Relaxed structures from a DFT study of interstitial Cu at the Ga core of the 90° Shockley partial in GaAs (F-43m)

They can include metastable forms and reference structures, such as a clean host or a free molecule. Learned potentials proposed many of the starting structures, and made any amorphous part.

The defect in the dipole's cell (As288CuGa288, charge +3), relaxed in r2SCAN:
577
Lattice="19.6274 -19.6999 0.0151 21.968 19.6999 -0.0305 0 0 16.0337" pbc="T T T"
As 20.43 -16.826 0.016
Ga 22.712 -15.985 0.021
As 15.677 -13.539 0.013
As 22.614 -13.533 0.012
Ga 17.996 -12.716 0.014
Ga 24.886 -12.662 0.009
As 10.98 -10.263 0.023
As 17.968 -10.257 0.007
Ga 20.285 -9.439 0.005
As 20.326 -6.98 0.001
Ga 22.642 -6.153 -0.002
Ga 29.506 -6.196 0.015
Ga 8.628 -6.103 0.018
As 29.565 -3.742 0.008
As 8.57 -3.615 0.022
Ga 3.821 -2.87 0.021
Ga 1.11 0.419 0.026
Ga 14.267 0.522 0.029
As 35.445 2.82 0.004
As 7.593 2.939 -0.005
Ga 23.479 3.714 -0.013
Ga 37.755 3.704 -0.01
As 16.667 6.149 -0.007
As 30.601 6.1 0.03
As 23.584 6.168 -0.007
Ga 32.938 6.946 0
Ga 18.989 6.968 -0.01
Ga 25.919 6.982 -0.001
As 12.134 9.424 -0.011
As 19.011 9.418 -0.003
As 25.957 9.446 -0.003
Ga 14.434 10.212 0.023
Ga 21.316 10.253 -0.009
Ga 28.287 10.269 0.011
As 21.283 12.71 -0.011
As 28.272 12.745 -0.004
Ga 16.693 13.463 -0.011
Ga 23.588 13.537 -0.012
As 23.484 15.995 -0.02
Ga 18.854 16.794 -0.02
As 3.466 -0.416 0.091
Ga 7.948 0.507 0.078
Ga 30.588 3.615 0.083
As 14.408 12.645 0.066
Ga 31.877 -3.017 0.214
As 32.435 -0.629 0.724
As 34.728 -0.622 1.741
Ga 11.043 0.66 1.844
As 12.252 -3.621 1.903
As 28.794 -0.476 1.943
Ga 24.336 0.428 1.924
As 16.981 -16.822 2.013
Ga 19.281 -15.986 2.02
As 19.166 -13.536 2.015
As 26.03 -13.481 2.001
Ga 14.469 -12.757 2.018
Ga 21.465 -12.712 2.015
As 14.466 -10.274 2.012
As 21.436 -10.259 2.007
As 28.299 -10.232 1.993
Ga 16.8 -9.45 2.014
Ga 30.612 -9.496 2.003
Ga 9.815 -9.411 2.03
Ga 23.733 -9.427 2.008
As 30.607 -7.074 2.006
As 16.845 -6.98 2.016
As 23.769 -6.978 2.001
As 9.827 -6.913 2.023
Ga 19.182 -6.166 2.006
Ga 26.072 -6.169 1.998
Ga 12.179 -6.113 1.961
As 5.047 -3.662 2.029
As 19.313 -3.703 2.008
As 26.169 -3.715 1.992
Ga 35.111 -3.04 2.006
Ga 14.672 -2.893 1.975
Ga 21.651 -2.864 1.993
Ga 28.474 -2.932 2.008
As 15.106 -0.444 2.044
As 21.977 -0.416 1.974
Ga 17.462 0.41 1.989
Ga 39.276 0.427 1.972
As 4.229 2.878 2.009
As 17.676 2.857 1.989
As 24.634 2.873 1.979
As 10.862 3.055 1.981
Ga 34.155 3.566 2.008
Ga 20.011 3.702 1.982
Ga 27.011 3.67 1.992
Ga 6.462 3.79 2.003
Ga 13.182 3.792 2.033
As 27.087 6.138 1.997
As 34.1 6.066 1.996
As 13.247 6.212 1.999
As 20.117 6.151 1.995
Ga 29.436 6.936 2.039
Ga 8.676 7.048 1.967
Ga 15.56 6.971 2.011
Ga 22.436 6.988 1.994
As 15.574 9.405 2.02
As 22.473 9.445 1.997
As 29.461 9.425 2.015
Ga 17.869 10.232 2.004
Ga 24.792 10.272 1.998
As 17.833 12.678 2.003
As 24.771 12.734 1.995
Ga 20.119 13.517 1.994
Ga 27.091 13.57 2.002
As 20.011 15.97 1.983
Ga 22.29 16.811 1.981
As 21.967 19.268 1.987
Ga 32.894 -6.301 2.113
Ga 7.368 -2.789 2.06
Ga 4.665 0.438 2.068
As 31.708 2.768 2.136
As 32.858 -3.873 2.238
As 7.093 -0.322 2.206
Ga 31.038 0.394 2.452
As 11.766 -0.441 3.852
As 38.081 -0.436 3.915
Ga 27.65 0.405 3.896
Ga 35.696 0.41 3.879
As 20.434 -16.828 4.021
Ga 22.716 -15.989 4.033
As 15.674 -13.551 4.017
As 22.609 -13.542 4.02
Ga 17.994 -12.726 4.017
Ga 24.89 -12.704 4.023
As 10.98 -10.274 4.028
As 17.97 -10.267 4.013
As 24.858 -10.264 4.011
Ga 27.149 -9.461 4.004
Ga 13.305 -9.415 4.011
Ga 20.286 -9.446 4.011
As 20.329 -6.988 4.005
As 27.157 -7.034 4.004
As 13.329 -6.924 3.998
Ga 29.468 -6.329 4.009
Ga 22.641 -6.155 4.003
Ga 15.683 -6.137 4.016
Ga 8.665 -6.038 4.035
As 29.463 -3.917 3.997
As 36.242 -3.773 4.029
As 15.784 -3.662 4.027
As 22.764 -3.7 3.995
As 8.675 -3.522 4.044
Ga 3.794 -2.879 4.021
Ga 11.138 -2.858 3.953
Ga 18.166 -2.867 4.004
Ga 25.079 -2.875 3.991
As 3.463 -0.422 4.017
As 18.483 -0.417 4.036
As 25.35 -0.423 3.964
Ga 1.134 0.421 3.993
Ga 20.854 0.421 3.991
As 28.147 2.827 4.019
As 14.282 2.886 3.991
As 21.135 2.869 3.985
As 35.415 2.851 3.996
As 7.536 3.009 4.027
Ga 16.59 3.702 4.005
Ga 23.479 3.703 3.981
Ga 37.752 3.692 3.98
Ga 9.772 3.896 4.05
As 16.678 6.145 4.01
As 23.589 6.162 3.993
As 9.822 6.297 3.973
Ga 32.939 6.931 4.009
Ga 12.129 7.028 4.011
Ga 18.985 6.967 4.002
Ga 25.924 6.983 3.997
As 12.13 9.449 4.005
As 19.012 9.414 4.003
As 25.966 9.452 3.999
Ga 14.441 10.197 4.035
Ga 21.313 10.251 4.002
Ga 28.298 10.287 4.011
As 21.278 12.705 3.998
As 28.302 12.773 4.003
Ga 16.693 13.479 4.015
Ga 23.58 13.53 3.995
As 23.466 15.985 3.986
Ga 18.857 16.813 3.979
Ga 14.056 0.445 4.064
Ga 30.571 3.606 4.131
As 30.594 6.092 4.072
As 14.426 12.622 4.075
Ga 31.673 -3.044 4.241
Ga 8.067 0.631 4.327
As 31.158 -0.641 4.769
Ga 10.273 0.622 5.446
As 28.854 -0.623 5.756
As 34.784 -0.485 5.927
Ga 39.254 0.415 5.928
As 10.929 2.945 5.942
As 16.956 -16.832 6.018
Ga 19.264 -16.001 6.023
As 19.155 -13.547 6.024
As 26.028 -13.491 6.039
Ga 14.507 -12.716 6.023
Ga 21.457 -12.723 6.025
As 21.428 -10.269 6.017
As 14.485 -10.248 6.012
As 28.299 -10.231 6.012
Ga 30.607 -9.476 6.028
Ga 9.815 -9.415 6.033
Ga 16.815 -9.437 6.014
Ga 23.724 -9.438 6.013
As 30.606 -7.05 6.035
As 16.857 -6.975 6.005
As 23.755 -6.991 6.009
As 9.825 -6.92 6.035
Ga 19.189 -6.161 6.005
Ga 26.058 -6.197 6.009
Ga 12.172 -6.09 6.02
As 26.13 -3.753 6.005
As 4.997 -3.708 6.02
As 19.319 -3.703 5.996
As 12.229 -3.596 6.03
Ga 28.43 -3.026 5.982
Ga 21.655 -2.865 5.997
Ga 35.085 -2.948 6.016
Ga 7.294 -2.823 6.034
Ga 14.638 -2.807 6.048
As 21.972 -0.417 5.989
Ga 24.299 0.44 5.979
As 4.21 2.877 6.029
As 17.696 2.861 6.002
As 24.611 2.882 5.995
Ga 13.214 3.747 6
Ga 20.018 3.693 5.994
Ga 26.973 3.696 5.993
Ga 34.235 3.682 6.038
As 20.122 6.148 6.002
As 34.153 6.144 6.012
As 13.254 6.182 5.995
As 27.073 6.156 6.009
Ga 8.678 7.043 5.997
Ga 15.557 6.972 6.018
Ga 22.437 6.978 5.999
Ga 29.418 6.963 6.047
As 15.577 9.407 6.035
As 22.469 9.433 6.003
As 29.454 9.44 6.023
Ga 17.874 10.225 6.009
Ga 24.786 10.252 6.003
As 17.844 12.667 6.007
As 24.752 12.711 5.999
Ga 20.123 13.528 6
Ga 27.066 13.535 6.002
As 20.013 15.984 5.988
Ga 22.294 16.822 5.99
As 21.985 19.281 5.964
Ga 32.903 -6.29 6.089
As 6.742 -0.407 6.106
Ga 4.46 0.418 6.065
Ga 17.334 0.419 6.053
Ga 6.456 3.774 6.051
As 32.872 -3.858 6.17
As 14.94 -0.351 6.178
As 31.907 2.819 6.15
Ga 32.556 0.439 6.46
As 10.162 -0.408 7.696
Ga 10.808 -2.802 7.929
As 25.506 -0.418 7.921
Ga 27.902 0.419 7.888
Ga 35.939 0.385 7.883
Ga 9.844 3.797 7.949
As 20.417 -16.831 8.033
Ga 22.696 -15.99 8.036
As 15.677 -13.541 8.03
As 22.611 -13.536 8.031
Ga 17.996 -12.72 8.029
Ga 24.884 -12.667 8.026
As 10.98 -10.264 8.04
As 17.969 -10.26 8.021
As 24.871 -10.227 8.02
Ga 13.313 -9.435 8.019
Ga 20.285 -9.439 8.02
Ga 27.17 -9.419 8.014
As 13.357 -6.959 7.999
As 20.327 -6.981 8.013
As 27.199 -6.977 8.017
Ga 15.704 -6.157 8.01
Ga 22.642 -6.151 8.012
Ga 29.506 -6.195 8.031
Ga 8.591 -6.138 8.038
As 36.235 -3.796 8.004
As 8.5 -3.676 8.041
As 15.835 -3.696 7.999
As 22.768 -3.691 8.004
As 29.566 -3.741 8.025
Ga 3.806 -2.874 8.037
Ga 18.196 -2.877 8.003
Ga 25.087 -2.859 8.002
As 18.545 -0.432 7.989
As 38.239 -0.44 7.97
Ga 1.099 0.414 8.043
Ga 20.865 0.425 7.982
As 35.444 2.819 8.021
As 7.614 2.885 8.012
As 21.143 2.871 8
As 28.181 2.857 7.976
As 14.365 3.001 8.003
Ga 23.476 3.711 8.001
Ga 37.755 3.702 8.008
Ga 16.648 3.762 8.004
As 30.599 6.099 8.046
As 9.831 6.223 7.975
As 16.714 6.19 8.015
As 23.582 6.163 8.008
Ga 32.937 6.946 8.017
Ga 12.128 7 7.994
Ga 19.011 6.998 8.008
Ga 25.913 6.973 8.015
As 12.132 9.423 8.002
As 19.026 9.439 8.015
As 25.947 9.433 8.014
Ga 14.431 10.213 8.039
Ga 28.272 10.249 8.028
Ga 21.325 10.265 8.008
As 21.284 12.718 8.006
As 28.245 12.715 8.013
Ga 16.694 13.465 8.005
Ga 23.586 13.538 8.005
As 23.474 15.993 7.998
Ga 18.858 16.796 7.997
As 3.442 -0.423 8.1
Ga 7.879 0.408 8.093
Ga 30.585 3.615 8.099
As 14.408 12.647 8.082
Ga 31.878 -3.017 8.23
Ga 13.895 0.621 8.256
As 32.437 -0.629 8.742
Ga 11.656 0.606 9.303
As 34.73 -0.622 9.758
As 12.244 -3.578 9.875
Ga 24.344 0.43 9.934
As 10.979 2.928 9.905
As 16.978 -16.824 10.033
Ga 19.277 -15.988 10.039
As 19.164 -13.538 10.033
As 26.032 -13.498 10.012
Ga 14.468 -12.758 10.035
Ga 21.463 -12.712 10.03
As 14.467 -10.275 10.028
As 21.434 -10.259 10.024
As 28.3 -10.246 10.01
Ga 16.801 -9.453 10.026
Ga 30.609 -9.495 10.013
Ga 9.817 -9.405 10.048
Ga 23.731 -9.424 10.023
As 30.606 -7.073 10.021
As 16.849 -6.985 10.02
As 23.767 -6.974 10.018
As 9.831 -6.909 10.033
Ga 19.183 -6.166 10.018
Ga 26.07 -6.164 10.016
Ga 12.178 -6.07 9.965
As 5.023 -3.68 10.048
As 19.318 -3.705 10.011
As 26.166 -3.71 10.009
Ga 35.111 -3.04 10.024
Ga 21.654 -2.861 10.005
Ga 28.473 -2.931 10.025
Ga 14.687 -2.826 9.978
As 28.79 -0.475 9.958
As 15.232 -0.412 10.021
As 21.993 -0.414 9.973
Ga 17.52 0.415 10.013
Ga 39.281 0.426 9.997
As 4.218 2.871 10.022
As 17.725 2.868 10.001
As 24.636 2.876 9.996
Ga 34.154 3.565 10.025
Ga 20.03 3.706 10.007
Ga 27.011 3.671 10.01
Ga 6.457 3.767 9.969
Ga 13.212 3.843 9.965
As 27.087 6.138 10.014
As 34.099 6.066 10.013
As 20.132 6.156 10.011
As 13.272 6.252 10.01
Ga 8.684 7.029 9.966
Ga 15.58 6.999 10.015
Ga 22.442 6.991 10.013
As 15.585 9.427 10.037
As 22.475 9.446 10.014
As 29.462 9.425 10.031
Ga 17.878 10.246 10.02
Ga 24.79 10.268 10.016
As 17.838 12.69 10.021
As 24.763 12.728 10.013
Ga 20.124 13.524 10.013
Ga 27.079 13.557 10.02
As 20.013 15.976 10.003
Ga 22.292 16.814 10.003
As 21.975 19.27 10.017
Ga 32.893 -6.301 10.129
Ga 7.338 -2.817 10.083
Ga 4.616 0.426 10.09
Ga 29.436 6.937 10.057
As 6.997 -0.361 10.217
As 31.706 2.769 10.152
As 32.858 -3.873 10.255
Ga 31.035 0.395 10.467
As 11.793 -0.373 11.633
Ga 11.18 -2.77 11.929
As 38.081 -0.435 11.935
Ga 27.649 0.406 11.914
Ga 35.695 0.41 11.897
As 14.297 2.878 11.943
Ga 9.8 3.831 11.856
As 20.434 -16.828 12.042
Ga 22.715 -15.988 12.042
As 15.673 -13.551 12.035
As 22.609 -13.541 12.036
Ga 17.993 -12.725 12.034
Ga 24.889 -12.704 12.023
As 10.981 -10.271 12.045
As 17.969 -10.267 12.029
As 24.858 -10.264 12.024
Ga 27.15 -9.464 12.014
Ga 13.304 -9.408 12.023
Ga 20.285 -9.444 12.027
As 20.328 -6.987 12.021
As 27.156 -7.035 12.019
As 13.331 -6.915 11.997
Ga 29.467 -6.33 12.025
Ga 22.639 -6.152 12.019
Ga 15.691 -6.148 12.019
Ga 8.676 -6.024 12.042
As 29.461 -3.917 12.014
As 36.242 -3.771 12.048
As 15.804 -3.682 12.006
As 22.763 -3.697 12.011
As 8.705 -3.506 12.045
Ga 3.797 -2.881 12.045
Ga 18.185 -2.876 12.013
Ga 25.078 -2.87 12.009
As 18.583 -0.434 12.024
As 25.348 -0.419 11.982
Ga 1.139 0.421 12.033
Ga 14.084 0.415 11.982
Ga 20.919 0.423 12.009
As 28.148 2.829 12.037
As 21.156 2.873 12.008
As 35.414 2.851 12.014
As 7.538 3.007 12.013
Ga 16.595 3.703 11.985
Ga 23.492 3.709 12.006
Ga 37.751 3.692 11.999
As 16.687 6.148 12.015
As 9.838 6.249 11.966
As 23.596 6.167 12.013
Ga 32.939 6.934 12.026
Ga 12.129 7.042 11.997
Ga 18.992 6.971 12.011
Ga 25.929 6.988 12.016
As 19.016 9.418 12.018
As 12.125 9.459 12.02
As 25.971 9.457 12.017
Ga 14.44 10.2 12.048
Ga 21.317 10.254 12.018
Ga 28.303 10.293 12.027
As 21.28 12.708 12.017
As 28.31 12.78 12.017
Ga 16.693 13.481 12.033
Ga 23.582 13.532 12.015
As 23.468 15.986 12.009
Ga 18.857 16.814 11.999
As 3.473 -0.423 12.07
Ga 30.57 3.607 12.149
As 30.595 6.094 12.09
As 14.425 12.625 12.093
Ga 31.672 -3.045 12.258
Ga 7.963 0.619 12.285
As 31.155 -0.641 12.785
Ga 10.272 0.7 13.161
As 28.852 -0.623 13.773
As 34.78 -0.486 13.943
Ga 39.251 0.416 13.95
As 10.907 3.017 13.925
Ga 13.215 3.808 13.883
As 16.959 -16.83 14.037
Ga 19.267 -15.998 14.043
As 19.155 -13.544 14.042
As 26.029 -13.476 14.046
Ga 14.506 -12.714 14.038
Ga 21.457 -12.72 14.04
As 21.427 -10.267 14.034
As 14.484 -10.245 14.024
As 28.304 -10.243 14.018
Ga 30.607 -9.475 14.045
Ga 9.819 -9.408 14.049
Ga 16.815 -9.439 14.031
Ga 23.724 -9.437 14.027
As 16.857 -6.977 14.02
As 23.754 -6.99 14.025
As 9.836 -6.909 14.044
Ga 19.19 -6.165 14.024
Ga 26.057 -6.197 14.024
Ga 12.183 -6.086 14.022
As 26.128 -3.753 14.022
As 5.022 -3.696 14.04
As 19.324 -3.707 14.015
As 12.254 -3.585 14.008
Ga 28.428 -3.027 13.999
Ga 14.675 -2.885 14.036
Ga 21.661 -2.865 14.018
Ga 35.083 -2.948 14.034
Ga 7.338 -2.837 14.037
As 15.093 -0.435 14.025
As 21.991 -0.418 14.024
Ga 17.466 0.41 14.017
Ga 24.313 0.441 14.009
As 4.224 2.886 14.039
As 17.695 2.855 13.993
As 24.619 2.885 14.019
Ga 20.028 3.701 14.012
Ga 26.979 3.7 14.015
Ga 6.463 3.798 14.033
As 34.153 6.145 14.029
As 13.256 6.223 14
As 20.122 6.151 14.017
As 27.077 6.16 14.028
Ga 8.687 7.028 13.981
Ga 15.567 6.98 14.014
Ga 22.441 6.982 14.017
As 22.473 9.438 14.021
As 29.459 9.447 14.04
Ga 17.876 10.226 14.022
Ga 24.792 10.259 14.021
As 17.845 12.667 14.025
As 24.763 12.719 14.018
Ga 20.124 13.528 14.018
Ga 27.08 13.545 14.017
As 20.014 15.984 14.007
Ga 22.295 16.822 14.011
As 21.981 19.281 13.992
As 30.605 -7.05 14.053
Ga 32.902 -6.29 14.107
Ga 4.501 0.434 14.106
Ga 34.234 3.683 14.055
Ga 29.422 6.968 14.066
As 15.579 9.412 14.051
As 32.87 -3.859 14.187
As 6.821 -0.41 14.165
As 31.907 2.819 14.167
Ga 32.554 0.439 14.476
Cu 12.081 1.42 15.426
As 10.462 -0.34 15.728
As 25.51 -0.421 15.949
Ga 27.906 0.418 15.909
Ga 35.933 0.386 15.898
As 24.872 -10.225 16.034
Ga 13.314 -9.438 16.034
Ga 27.173 -9.424 16.022
As 13.357 -6.96 16.011
As 27.2 -6.981 16.029
Ga 15.708 -6.174 16.031
As 36.233 -3.798 16.02
As 15.842 -3.71 16.024
As 22.768 -3.693 16.026
Ga 18.205 -2.889 16.024
Ga 25.088 -2.861 16.021
Ga 10.932 -2.823 15.972
As 18.54 -0.44 16.022
As 38.23 -0.442 15.985
Ga 20.87 0.422 16.013
As 21.139 2.87 16.019
As 28.185 2.856 15.995
As 14.202 2.962 15.992
Ga 16.64 3.707 15.997
Ga 9.807 3.855 15.96
As 9.828 6.263 15.993
Ga 12.133 7.004 16.016
